Relaxed structures from a DFT study of an adatom of C on free-standing monolayer 1T-PtSe2

They can include metastable forms and reference structures, such as a clean host or a free molecule. Learned potentials proposed many of the starting structures, and made any amorphous part.

A slab (CPt25Se50, charge +2), relaxed in HSE06:
76
Lattice="18.4601 0 0 -9.23 15.9869 0 0 0 19" pbc="T T F"
Se 12.856 1.084 7.711
Se 16.492 1.121 7.653
Se 9.184 1.075 7.77
Se 7.352 4.292 7.785
Se 11.056 4.313 7.751
Se 14.797 4.264 7.809
Se 5.511 7.474 7.844
Se 9.228 7.537 7.831
Se 12.94 7.504 7.838
Se 3.681 10.648 7.841
Se 1.82 13.841 7.805
Se 5.536 13.838 7.792
Se 5.454 1.031 7.922
Se 0.068 4.198 7.919
Se 3.608 4.235 7.926
Se -1.812 7.44 7.86
Se 1.838 7.442 7.88
Se -0.002 10.643 7.873
Se -3.682 10.684 7.909
Se 7.402 10.707 7.882
Se -1.873 13.839 7.888
Se 1.886 1.058 7.979
Se 11.074 10.796 7.971
Se -5.539 13.879 8.042
Se 9.309 13.966 8.061
Pt 14.689 0.022 9.026
Pt 12.896 3.222 9.031
Pt 7.389 0.011 9.146
Pt 11.046 0.014 9.065
Pt 18.285 0.158 9.148
Pt 5.548 3.216 9.14
Pt 9.222 3.223 9.065
Pt 16.574 3.175 9.059
Pt 7.384 6.423 9.116
Pt 11.071 6.423 9.104
Pt 14.771 6.371 9.121
Pt 3.679 12.795 9.112
Pt 0.012 6.362 9.187
Pt 3.693 6.389 9.175
Pt -5.53 9.602 9.193
Pt -1.835 9.571 9.179
Pt 1.847 9.583 9.167
Pt 5.535 9.609 9.152
Pt 9.23 9.635 9.199
Pt 0.003 12.784 9.156
Pt 7.375 12.833 9.184
Pt 1.891 3.169 9.303
Pt -3.664 12.781 9.262
Pt 3.745 0.005 9.359
Pt -7.358 12.833 9.406
Se 14.733 2.134 10.342
Se 11.074 2.163 10.339
Se 7.414 2.172 10.41
Se -1.844 5.246 10.446
Se 5.577 5.338 10.445
Se 9.236 5.343 10.389
Se 12.899 5.318 10.399
Se 1.859 11.732 10.446
Se 5.523 11.751 10.432
Se 0.012 14.947 10.42
Se 3.656 14.951 10.374
Se 7.24 15.013 10.415
Se 1.851 5.329 10.538
Se -3.694 8.476 10.451
Se 0.006 8.501 10.478
Se 3.708 8.521 10.455
Se 7.385 8.531 10.45
Se 11.073 8.516 10.47
Se -1.802 11.692 10.503
Se 3.781 2.182 10.578
Se -5.487 11.669 10.59
Se 9.172 11.737 10.577
Se -3.585 14.925 10.575
C -8.194 15.978 10.652
Se -6.977 14.682 11.07
Se 0.639 1.612 11.347

A slab (CPt25Se50, charge +1, net moment 1 μB), relaxed in HSE06:
76
Lattice="18.4601 0 0 -9.23 15.9869 0 0 0 19" pbc="T T F"
Se 5.518 1.085 7.847
Se 9.203 1.09 7.817
Se 12.903 1.1 7.869
Se 3.662 4.282 7.909
Se 7.369 4.306 7.862
Se 11.088 4.285 7.889
Se 5.531 7.513 7.942
Se 9.219 7.499 7.921
Se 12.931 7.457 7.935
Se -3.696 10.637 7.936
Se -0.008 10.628 7.932
Se -5.563 13.83 7.945
Se -1.86 13.834 7.872
Se 1.844 13.822 7.895
Se 1.802 1.064 7.969
Se -0.034 4.233 7.993
Se 14.794 4.231 7.975
Se -1.85 7.438 7.957
Se 1.823 7.456 7.95
Se 3.688 10.653 7.976
Se 11.073 10.679 7.98
Se 5.548 13.796 8.028
Se 16.638 0.968 8.142
Se 7.365 10.8 8.084
Se 9.23 13.87 8.117
Pt 7.373 0.009 9.139
Pt 11.021 0.008 9.145
Pt 9.214 3.212 9.149
Pt 3.722 0.011 9.202
Pt 5.537 3.214 9.168
Pt 12.9 3.199 9.225
Pt 3.688 6.405 9.232
Pt 7.377 6.41 9.213
Pt 11.068 6.398 9.216
Pt -1.853 9.577 9.245
Pt -3.686 12.782 9.218
Pt -0.019 12.781 9.199
Pt 1.854 3.206 9.258
Pt 16.605 3.167 9.331
Pt -0.011 6.38 9.268
Pt 14.763 6.378 9.255
Pt 1.829 9.581 9.257
Pt 5.53 9.611 9.298
Pt 9.228 9.598 9.274
Pt 12.927 9.579 9.251
Pt -7.353 12.776 9.333
Pt 3.65 12.775 9.281
Pt 5.415 15.953 9.305
Pt 0.11 0.007 9.441
Pt 7.388 12.818 9.488
Se 7.381 2.136 10.445
Se 3.735 2.139 10.509
Se 11.022 2.124 10.464
Se 5.544 5.322 10.506
Se 9.215 5.318 10.493
Se 12.892 5.323 10.536
Se 11.065 8.513 10.539
Se -1.847 11.728 10.521
Se 1.796 11.722 10.547
C 6.468 14.829 10.481
Se -3.664 14.937 10.483
Se -0.036 14.937 10.458
Se 3.517 14.925 10.548
Se 14.695 2.118 10.59
Se -1.861 5.323 10.58
Se 1.864 5.331 10.551
Se -3.698 8.512 10.551
Se -0.011 8.517 10.559
Se 3.688 8.518 10.558
Se 7.385 8.51 10.574
Se -5.488 11.701 10.572
Se -7.215 14.915 10.644
Se 0.047 2.182 10.655
Se 5.464 11.716 10.676
Se 9.289 11.659 10.672
Se 8.078 14.727 11.183

A slab (CPt25Se50, charge +1, net moment 1 μB), relaxed in HSE06:
76
Lattice="18.4601 0 0 -9.23 15.9869 0 0 0 19" pbc="T T F"
Se 16.441 1.12 7.769
Se 9.198 1.077 7.919
Se 12.836 1.085 7.854
Se 11.064 4.326 7.929
Se 5.529 13.81 7.944
Se 5.511 1.057 8.026
Se 7.374 4.306 7.963
Se 14.803 4.254 7.993
Se 5.524 7.46 8.038
Se 9.245 7.54 8.04
Se 12.954 7.494 8.05
Se -0.001 10.608 8.045
Se 3.684 10.616 8.016
Se -1.865 13.817 8.034
Se 1.818 13.82 7.957
Se 0.088 4.151 8.145
Se 3.635 4.23 8.099
Se -1.8 7.403 8.066
Se 1.844 7.408 8.082
Se -3.679 10.652 8.093
Se 7.414 10.686 8.07
Se 1.877 1.041 8.175
Se 11.083 10.791 8.18
Se -5.532 13.858 8.191
Se 9.293 13.957 8.219
Pt 14.668 0.003 9.16
Pt 16.565 3.131 9.229
Pt 9.234 3.216 9.231
Pt 12.893 3.208 9.199
Pt 1.815 15.985 9.214
Pt 18.232 0.151 9.288
Pt 5.573 3.206 9.312
Pt 14.784 6.346 9.328
Pt 7.398 6.418 9.311
Pt 11.082 6.418 9.308
Pt 1.851 9.558 9.348
Pt 5.542 9.595 9.337
Pt 0.006 12.762 9.312
Pt 3.675 12.772 9.269
Pt -1.825 15.985 9.285
Pt 0.027 6.324 9.395
Pt 3.704 6.373 9.374
Pt -1.828 9.546 9.365
Pt -5.523 9.598 9.399
Pt 9.239 9.638 9.406
Pt -3.656 12.767 9.417
Pt 7.368 12.824 9.351
Pt 1.923 3.126 9.535
Pt -5.448 15.978 9.482
Pt -7.355 12.859 9.576
Se 11.076 2.137 10.5
Se 14.711 2.095 10.498
Se 3.647 14.928 10.525
Se 7.437 2.143 10.565
Se -1.833 5.201 10.646
Se 5.591 5.323 10.631
Se 9.246 5.325 10.579
Se 12.905 5.29 10.591
Se 3.713 8.517 10.648
Se 7.387 8.53 10.649
Se 1.858 11.717 10.61
Se 5.514 11.744 10.605
Se 0.02 14.923 10.573
Se 7.204 15.003 10.564
Se 3.851 2.143 10.742
Se 1.884 5.316 10.744
Se -3.682 8.463 10.652
Se 0.015 8.481 10.667
Se 11.081 8.515 10.68
Se -1.796 11.681 10.667
Se -3.562 14.916 10.705
Se -5.484 11.692 10.765
Se 9.173 11.765 10.757
C -8.363 15.976 10.906
Se -6.936 14.825 11.141
Se 0.466 1.775 11.231

A slab (CPt25Se50, charge -1, net moment 1 μB), relaxed in HSE06:
76
Lattice="18.4601 0 0 -9.23 15.9869 0 0 0 19" pbc="T T F"
Se 12.842 1.107 7.832
Se 16.484 1.128 7.802
Se 14.617 4.388 7.831
Se 9.213 1.104 7.896
Se 11.021 4.357 7.913
Se 1.835 13.831 7.927
Se 5.569 1.107 7.96
Se 7.381 4.336 7.97
Se -1.81 7.414 8.032
Se 12.905 7.532 8.021
Se 0.008 10.611 8.006
Se 3.695 10.616 8.011
Se -1.857 13.826 7.99
Se 5.545 13.813 7.953
Se 3.679 4.254 8.065
Se 1.852 7.405 8.07
Se 5.524 7.47 8.058
Se 9.219 7.556 8.054
Se -3.692 10.65 8.063
Se 7.405 10.684 8.091
Se 1.865 1.012 8.205
Se 0.094 4.132 8.16
Se 11.064 10.781 8.174
Se -5.535 13.845 8.162
Se 9.289 13.926 8.218
Pt 7.416 0.005 9.248
Pt 11.056 0.011 9.187
Pt 14.679 0.019 9.152
Pt 9.228 3.228 9.228
Pt 12.872 3.233 9.162
Pt 16.536 3.182 9.177
Pt 18.27 0.101 9.33
Pt 5.578 3.21 9.305
Pt 7.388 6.428 9.334
Pt 11.065 6.436 9.302
Pt 14.753 6.39 9.28
Pt -1.828 9.555 9.328
Pt 1.848 9.561 9.328
Pt 0.012 12.77 9.271
Pt 3.678 12.782 9.258
Pt 0.015 6.323 9.368
Pt 3.693 6.369 9.379
Pt -5.532 9.616 9.388
Pt 5.534 9.601 9.356
Pt 9.23 9.649 9.424
Pt -3.648 12.771 9.379
Pt 7.366 12.829 9.372
Pt -5.425 15.969 9.429
Pt 1.924 3.1 9.532
Pt -7.345 12.855 9.565
Se 14.692 2.14 10.435
Se 11.073 2.132 10.492
Se 12.901 5.311 10.549
Se 0.028 14.921 10.539
Se 3.643 14.936 10.511
Se 7.437 2.126 10.556
Se -1.888 5.235 10.568
Se 5.575 5.32 10.642
Se 9.241 5.328 10.588
Se -3.674 8.496 10.637
Se 0.005 8.494 10.636
Se -1.784 11.692 10.627
Se 1.849 11.725 10.584
Se 5.495 11.756 10.622
Se 7.207 15.013 10.57
Se 3.867 2.116 10.711
Se 1.864 5.306 10.721
Se 3.691 8.524 10.654
Se 7.375 8.544 10.678
Se 11.085 8.533 10.684
Se -3.543 14.914 10.66
Se -5.459 11.712 10.756
Se 9.184 11.782 10.77
Se -6.897 14.838 11.079
C -8.442 15.845 11.066
Se 0.489 1.683 11.198

A slab (CPt25Se50, charge -1, net moment 1 μB), relaxed in HSE06:
76
Lattice="18.4601 0 0 -9.23 15.9869 0 0 0 19" pbc="T T F"
Se 5.434 13.796 7.707
Se 1.884 1.089 7.815
Se 5.563 1.088 7.788
Se 9.222 1.091 7.807
Se 12.895 1.105 7.812
Se 3.723 4.275 7.788
Se 7.418 4.284 7.833
Se 1.82 7.427 7.807
Se 5.556 7.443 7.807
Se -0.048 10.631 7.797
Se 3.655 10.603 7.761
Se 7.404 10.616 7.813
Se -1.889 13.85 7.808
Se 1.779 13.851 7.761
Se -0.028 4.234 7.873
Se 14.779 4.213 7.916
Se 11.105 4.272 7.896
Se -1.878 7.431 7.851
Se 9.251 7.483 7.896
Se 12.904 7.451 7.897
Se -3.734 10.647 7.851
Se 11.037 10.694 7.916
Se -5.579 13.847 7.873
Se 16.687 0.979 8.002
Se 9.19 13.963 8.003
Pt 3.614 12.746 9.046
Pt 3.726 0.014 9.126
Pt 7.385 0.001 9.104
Pt 1.875 3.222 9.126
Pt 5.558 3.21 9.107
Pt -0.017 6.376 9.145
Pt 3.693 6.396 9.104
Pt -1.876 9.576 9.134
Pt 1.811 9.567 9.091
Pt 5.514 9.586 9.095
Pt -3.718 12.785 9.145
Pt -0.04 12.773 9.091
Pt 7.247 12.852 9.113
Pt 5.523 15.839 9.113
Pt 1.828 15.97 9.095
Pt 9.24 3.197 9.151
Pt 12.934 3.161 9.201
Pt 16.623 3.152 9.227
Pt 7.388 6.405 9.151
Pt 11.075 6.395 9.21
Pt 14.757 6.371 9.184
Pt 9.204 9.622 9.201
Pt 12.895 9.596 9.184
Pt 11.041 12.821 9.227
Pt 0.136 0.079 9.343
C 6.81 14.591 10.098
Se 7.383 2.122 10.42
Se 11.066 2.082 10.448
Se 3.726 2.152 10.41
Se 1.859 5.346 10.429
Se 5.529 5.334 10.42
Se -0.019 8.519 10.425
Se 3.661 8.527 10.401
Se 7.336 8.543 10.448
Se -1.862 11.712 10.425
Se 1.797 11.697 10.384
Se 5.439 11.712 10.374
Se 3.632 14.843 10.374
Se -3.672 14.926 10.429
Se -0.015 14.895 10.401
Se 14.773 1.993 10.472
Se 0.089 2.237 10.539
Se -1.848 5.321 10.483
Se 9.216 5.322 10.48
Se 12.929 5.307 10.514
Se -3.705 8.519 10.465
Se 11.06 8.544 10.514
Se -5.547 11.727 10.483
Se 9.112 11.798 10.472
Se -7.249 14.947 10.539
Se 7.989 15.272 11.293

A slab (CPt25Se50, charge -2), relaxed in HSE06:
76
Lattice="18.4601 0 0 -9.23 15.9869 0 0 0 19" pbc="T T F"
Se 14.319 4.575 7.708
Se 12.85 1.106 7.909
Se 16.522 1.128 7.922
Se 9.212 1.109 7.996
Se 10.989 4.362 7.996
Se 1.845 13.824 8.013
Se 5.577 1.109 8.079
Se 7.372 4.335 8.09
Se -1.808 7.407 8.116
Se 12.888 7.542 8.102
Se 0.017 10.604 8.095
Se 3.703 10.61 8.117
Se -1.852 13.822 8.083
Se 5.556 13.804 8.055
Se 3.688 4.246 8.193
Se 1.865 7.399 8.176
Se 5.521 7.466 8.181
Se 9.2 7.561 8.162
Se -3.699 10.645 8.164
Se 7.403 10.68 8.209
Se 1.881 0.996 8.331
Se 0.112 4.108 8.285
Se 11.06 10.778 8.287
Se -5.532 13.837 8.279
Se 9.296 13.906 8.329
Pt 14.69 0.031 9.237
Pt 12.851 3.249 9.208
Pt 11.065 0.011 9.269
Pt 9.222 3.225 9.338
Pt 16.596 3.157 9.314
Pt 14.732 6.401 9.336
Pt 7.425 -0.001 9.352
Pt 5.585 3.202 9.435
Pt 11.058 6.437 9.387
Pt -1.825 9.548 9.415
Pt 1.85 9.556 9.429
Pt 0.019 12.766 9.36
Pt 3.683 12.782 9.356
Pt 18.295 0.078 9.452
Pt 0.009 6.312 9.461
Pt 3.692 6.362 9.501
Pt 7.385 6.426 9.453
Pt -5.534 9.617 9.496
Pt 5.533 9.599 9.474
Pt 9.228 9.647 9.54
Pt -3.64 12.764 9.483
Pt 7.368 12.828 9.486
Pt -5.41 15.958 9.552
Pt 1.938 3.088 9.655
Pt -7.337 12.846 9.683
Se 14.694 2.181 10.465
Se 11.084 2.121 10.586
Se -1.919 5.222 10.609
Se 12.901 5.308 10.601
Se 0.042 14.914 10.629
Se 3.647 14.942 10.597
Se 7.435 2.101 10.688
Se 9.247 5.323 10.692
Se -3.662 8.495 10.737
Se 0 8.491 10.727
Se -1.773 11.686 10.719
Se 1.85 11.725 10.68
Se 5.49 11.759 10.733
Se 7.206 15.019 10.669
Se 3.881 2.097 10.846
Se 1.853 5.299 10.83
Se 5.576 5.313 10.77
Se 3.684 8.523 10.769
Se 7.374 8.542 10.799
Se 11.091 8.525 10.784
Se -3.523 14.9 10.772
Se -5.441 11.728 10.885
Se 9.188 11.78 10.888
Se -6.884 14.831 11.205
C -8.421 15.844 11.196
Se 0.482 1.684 11.292

A slab (CPt25Se50, charge -2), relaxed in HSE06:
76
Lattice="18.4601 0 0 -9.23 15.9869 0 0 0 19" pbc="T T F"
Se 12.881 1.094 7.832
Se 14.724 4.284 7.833
Se 11.039 10.526 7.849
Se 9.222 1.095 7.857
Se 16.542 1.108 7.876
Se 5.627 1.161 7.855
Se 7.355 4.281 7.922
Se 11.035 4.287 7.86
Se -1.843 7.444 7.867
Se 1.855 7.445 7.901
Se 5.538 7.46 7.94
Se 9.2 7.475 7.921
Se 12.894 7.452 7.856
Se -3.695 10.652 7.879
Se 0.013 10.65 7.861
Se 3.71 10.658 7.9
Se -1.842 13.861 7.88
Se 1.862 13.861 7.867
Se 0.015 4.238 7.954
Se 3.664 4.225 7.987
Se 7.403 10.702 7.985
Se -5.54 13.857 8.03
Se 5.567 13.855 7.953
Se 1.778 0.967 8.207
Se 9.283 13.965 8.205
Pt 12.89 3.216 9.147
Pt 7.398 0.007 9.18
Pt 11.068 0.01 9.16
Pt 14.705 0.02 9.195
Pt 9.215 3.208 9.186
Pt 16.565 3.241 9.196
Pt -0.002 6.394 9.204
Pt 3.684 6.39 9.238
Pt 7.37 6.403 9.246
Pt 11.059 6.402 9.186
Pt 14.756 6.397 9.16
Pt -1.837 9.583 9.165
Pt 1.85 9.59 9.186
Pt 5.538 9.602 9.237
Pt 12.923 9.576 9.179
Pt -3.653 12.767 9.221
Pt 0.013 12.787 9.165
Pt 3.691 12.792 9.203
Pt 1.826 3.183 9.336
Pt 5.535 3.204 9.259
Pt 9.223 9.592 9.257
Pt -7.314 12.775 9.35
Pt 7.387 12.815 9.334
Pt -5.489 15.935 9.352
Pt 18.312 0.086 9.5
Se 7.4 2.12 10.507
Se 11.067 2.134 10.464
Se 14.711 2.165 10.464
Se 9.229 5.33 10.512
Se 12.916 5.336 10.464
Se -1.868 5.367 10.502
Se -3.676 8.522 10.475
Se -0.001 8.535 10.483
Se 3.678 8.535 10.515
Se 11.094 8.518 10.505
Se -5.457 11.644 10.532
Se -1.793 11.693 10.486
Se 1.839 11.72 10.483
Se -3.582 14.889 10.534
Se 0.012 14.909 10.476
Se 3.648 14.922 10.501
Se 3.721 2.119 10.601
Se -0.113 2.278 10.642
Se 5.516 5.339 10.571
Se 1.83 5.369 10.555
Se 7.365 8.541 10.57
Se 5.496 11.718 10.553
Se 9.257 11.705 10.598
Se 7.201 14.946 10.641
Se -6.95 14.677 11.088
C -8.454 15.534 11.168

A slab (CPt25Se50, charge +2), relaxed in rev-vdW-DF2:
76
Lattice="18.5935 0 0 -9.2967 16.1024 0 0 0 19" pbc="T T F"
Se 16.605 1.121 7.606
Se 9.25 1.079 7.743
Se 12.947 1.086 7.678
Se 11.138 4.337 7.732
Se 7.409 4.319 7.765
Se 14.905 4.286 7.784
Se -1.826 7.484 7.829
Se 5.554 7.522 7.824
Se 13.032 7.548 7.817
Se 9.297 7.583 7.817
Se -0.002 10.711 7.842
Se 3.71 10.716 7.814
Se 1.832 13.935 7.774
Se 5.576 13.931 7.758
Se 5.499 1.037 7.888
Se 1.901 1.064 7.94
Se 0.063 4.222 7.883
Se 3.64 4.263 7.895
Se 1.85 7.488 7.85
Se -3.711 10.751 7.88
Se 7.459 10.778 7.861
Se 11.153 10.863 7.948
Se -1.886 13.933 7.855
Se -5.579 13.973 8.008
Se 9.381 14.059 8.039
Pt 14.793 0.014 9.013
Pt 13.001 3.236 9.028
Pt 7.44 0.005 9.138
Pt 11.125 0.006 9.059
Pt 18.407 0.169 9.117
Pt 5.584 3.231 9.134
Pt 9.289 3.239 9.067
Pt 16.713 3.179 9.055
Pt 14.884 6.401 9.117
Pt 7.437 6.462 9.122
Pt 11.155 6.46 9.111
Pt 0.003 12.869 9.148
Pt 3.706 12.881 9.104
Pt 0.01 6.399 9.178
Pt 3.716 6.423 9.17
Pt -1.849 9.631 9.172
Pt 1.86 9.644 9.161
Pt -5.569 9.663 9.193
Pt 5.576 9.674 9.153
Pt 9.298 9.7 9.206
Pt 7.434 12.927 9.178
Pt 3.767 0 9.346
Pt 1.889 3.184 9.286
Pt -3.692 12.867 9.253
Pt -7.414 12.927 9.401
Se 14.848 2.132 10.365
Se 7.463 2.178 10.43
Se 11.159 2.169 10.358
Se 13.001 5.344 10.424
Se 9.303 5.373 10.417
Se 5.566 11.836 10.449
Se 0.012 15.047 10.437
Se 3.684 15.052 10.388
Se 7.289 15.127 10.43
Se -1.849 5.268 10.467
Se 5.611 5.368 10.469
Se -3.715 8.526 10.47
Se 0.005 8.554 10.494
Se 3.732 8.574 10.475
Se 7.437 8.588 10.479
Se 11.156 8.573 10.498
Se -1.817 11.77 10.518
Se 1.872 11.81 10.461
Se 3.798 2.19 10.593
Se 1.856 5.357 10.556
Se -5.525 11.749 10.608
Se 9.238 11.822 10.602
Se -3.613 15.025 10.59
C 1.011 0.006 10.653
Se -7.029 14.802 11.061
Se 0.698 1.641 11.394

A slab (CPt25Se50, charge +1, net moment 1 μB), relaxed in rev-vdW-DF2:
76
Lattice="18.5935 0 0 -9.2967 16.1024 0 0 0 19" pbc="T T F"
Se 16.551 1.129 7.73
Se 12.92 1.101 7.82
Se 9.255 1.095 7.886
Se 7.426 4.348 7.927
Se 11.141 4.365 7.902
Se 1.82 13.931 7.921
Se 5.558 13.917 7.906
Se 5.543 1.077 7.986
Se 3.667 4.282 8.043
Se 14.905 4.289 7.963
Se -1.822 7.464 8.028
Se 1.847 7.473 8.038
Se 5.563 7.528 7.999
Se 9.311 7.604 8.01
Se 13.041 7.557 8.023
Se -0.011 10.696 8.007
Se 3.703 10.703 7.977
Se 7.464 10.774 8.036
Se -1.891 13.928 7.998
Se 1.876 1.07 8.131
Se 0.078 4.189 8.105
Se -3.717 10.738 8.058
Se 11.155 10.879 8.151
Se -5.587 13.971 8.158
Se 9.353 14.068 8.187
Pt 14.762 0.009 9.147
Pt 11.114 0.007 9.203
Pt 16.694 3.148 9.221
Pt 9.294 3.249 9.223
Pt 12.988 3.237 9.193
Pt 7.443 0.01 9.272
Pt 18.344 0.171 9.26
Pt 5.603 3.241 9.29
Pt 14.89 6.391 9.318
Pt 7.446 6.475 9.3
Pt 11.16 6.472 9.304
Pt 1.855 9.637 9.331
Pt 5.575 9.676 9.323
Pt -0.007 12.865 9.298
Pt 3.691 12.874 9.256
Pt 7.414 12.928 9.338
Pt 0.019 6.379 9.377
Pt 3.724 6.43 9.351
Pt -1.851 9.624 9.35
Pt -5.571 9.677 9.392
Pt 9.3 9.718 9.399
Pt -3.696 12.871 9.405
Pt 3.79 0.008 9.464
Pt 1.924 3.171 9.507
Pt -7.423 12.968 9.572
Se 14.816 2.11 10.517
Se 11.149 2.159 10.515
Se 3.662 15.043 10.538
Se 7.476 2.17 10.575
Se 12.998 5.334 10.609
Se 5.621 5.372 10.635
Se 9.305 5.373 10.594
Se 1.86 11.81 10.618
Se 5.545 11.84 10.614
Se 0.006 15.041 10.583
Se 7.242 15.12 10.579
Se 3.863 2.175 10.744
Se -1.843 5.238 10.658
Se 1.891 5.365 10.746
Se -3.712 8.53 10.663
Se 0.006 8.55 10.673
Se 3.731 8.587 10.653
Se 7.432 8.603 10.662
Se 11.155 8.587 10.698
Se -1.82 11.775 10.676
Se -3.606 15.036 10.716
Se -5.532 11.787 10.78
Se 9.227 11.862 10.774
C 0.847 0.008 10.894
Se -7.023 14.947 11.159
Se 0.463 1.792 11.27

A slab (CPt25Se50), relaxed in rev-vdW-DF2:
76
Lattice="18.5935 0 0 -9.2967 16.1024 0 0 0 19" pbc="T T F"
Se 5.571 1.103 7.89
Se 9.253 1.113 7.856
Se 12.974 1.114 7.903
Se 7.425 4.337 7.918
Se 11.166 4.313 7.943
Se -1.871 13.943 7.914
Se 1.852 13.932 7.933
Se 1.876 1.103 7.951
Se -0.03 4.26 8.026
Se 3.703 4.321 7.951
Se 14.896 4.254 8.018
Se -1.864 7.488 7.987
Se 1.845 7.508 7.984
Se 5.576 7.548 7.976
Se 9.287 7.541 7.964
Se 13.022 7.505 7.974
Se -3.722 10.714 7.965
Se -0.007 10.707 7.96
Se 3.72 10.733 8.006
Se 11.153 10.749 8.009
Se -5.595 13.937 7.976
Se 7.422 10.855 8.099
Se 5.593 13.918 8.066
Se 9.306 13.971 8.128
Se 16.742 0.959 8.199
Pt 7.43 0.01 9.212
Pt 11.093 0.009 9.208
Pt 5.58 3.239 9.243
Pt 9.282 3.236 9.229
Pt 3.752 0.011 9.258
Pt 1.87 3.23 9.313
Pt 12.997 3.214 9.299
Pt -0.008 6.425 9.321
Pt 11.15 6.444 9.287
Pt 14.872 6.42 9.314
Pt 3.718 6.457 9.299
Pt 7.432 6.458 9.287
Pt -1.864 9.646 9.296
Pt 13.021 9.649 9.306
Pt 1.846 9.653 9.308
Pt 9.296 9.668 9.329
Pt -3.712 12.874 9.273
Pt -0.018 12.873 9.257
Pt 3.681 12.874 9.331
Pt 16.728 3.184 9.39
Pt 5.573 9.685 9.351
Pt -7.407 12.871 9.376
Pt 5.467 16.059 9.404
Pt 0.119 0.014 9.455
Pt 7.449 12.894 9.505
Se 7.435 2.148 10.544
Se 11.105 2.132 10.557
Se 3.756 2.151 10.589
Se 1.873 5.374 10.637
Se 5.582 5.367 10.602
Se 9.287 5.362 10.595
Se 12.994 5.362 10.629
Se -3.721 8.574 10.628
Se -0.009 8.58 10.632
Se 3.713 8.591 10.64
Se 11.151 8.579 10.625
Se -5.53 11.787 10.645
Se -1.86 11.807 10.599
Se 1.813 11.807 10.622
Se -3.69 15.037 10.574
Se -0.036 15.036 10.552
Se 3.546 15.029 10.629
Se 14.809 2.138 10.684
Se 0.056 2.187 10.715
Se -1.868 5.362 10.658
Se 7.437 8.583 10.655
Se 5.516 11.828 10.734
Se 9.358 11.754 10.737
C 6.324 14.864 10.73
Se -7.277 15.027 10.703
Se 8.088 14.853 11.144

A slab (CPt25Se50, charge -1, net moment 1 μB), relaxed in rev-vdW-DF2:
76
Lattice="18.5935 0 0 -9.2967 16.1024 0 0 0 19" pbc="T T F"
Se 12.932 1.113 7.816
Se 16.596 1.135 7.777
Se 14.741 4.405 7.831
Se 5.603 1.109 7.942
Se 9.277 1.109 7.88
Se 7.437 4.364 7.945
Se 11.11 4.383 7.898
Se 1.843 13.931 7.912
Se 5.578 13.914 7.93
Se 3.706 4.287 8.033
Se -1.824 7.464 8.017
Se 1.859 7.459 8.046
Se 5.566 7.526 8.029
Se 9.293 7.605 8.031
Se 13.005 7.577 8.005
Se -3.72 10.727 8.048
Se 0.003 10.688 7.991
Se 3.718 10.694 7.989
Se -1.874 13.925 7.977
Se 0.087 4.16 8.137
Se 7.46 10.761 8.064
Se -5.576 13.947 8.145
Se 1.874 1.027 8.174
Se 11.145 10.857 8.15
Se 9.356 14.028 8.191
Pt 11.133 0.009 9.196
Pt 14.779 0.015 9.157
Pt 9.294 3.249 9.232
Pt 16.666 3.192 9.194
Pt 12.974 3.251 9.176
Pt 7.461 0.005 9.256
Pt 18.392 0.108 9.307
Pt 5.614 3.233 9.302
Pt 14.868 6.424 9.295
Pt 7.442 6.475 9.33
Pt 11.148 6.479 9.309
Pt -1.844 9.622 9.335
Pt 1.86 9.629 9.331
Pt 0.008 12.862 9.28
Pt 3.701 12.873 9.262
Pt 0.015 6.367 9.372
Pt 3.719 6.415 9.372
Pt -5.573 9.684 9.394
Pt 5.574 9.671 9.352
Pt 9.298 9.717 9.423
Pt -3.679 12.863 9.388
Pt 7.42 12.92 9.367
Pt -5.473 16.089 9.434
Pt 1.932 3.133 9.526
Pt -7.404 12.95 9.567
Se 11.154 2.149 10.521
Se 14.806 2.145 10.475
Se 3.668 15.04 10.543
Se 7.484 2.144 10.583
Se -1.889 5.258 10.606
Se 12.997 5.346 10.585
Se 9.305 5.366 10.612
Se 1.861 11.807 10.613
Se 5.536 11.84 10.643
Se 0.023 15.031 10.57
Se 7.258 15.115 10.597
Se 3.887 2.137 10.734
Se 1.881 5.343 10.742
Se 5.613 5.358 10.658
Se -3.701 8.549 10.666
Se 0.005 8.551 10.663
Se 3.719 8.582 10.674
Se 7.428 8.605 10.697
Se 11.164 8.594 10.709
Se -1.802 11.775 10.659
Se -3.578 15.022 10.694
Se -5.504 11.799 10.786
Se 9.246 11.867 10.792
Se -6.974 14.951 11.113
C -8.53 15.983 11.057
Se 0.462 1.728 11.223
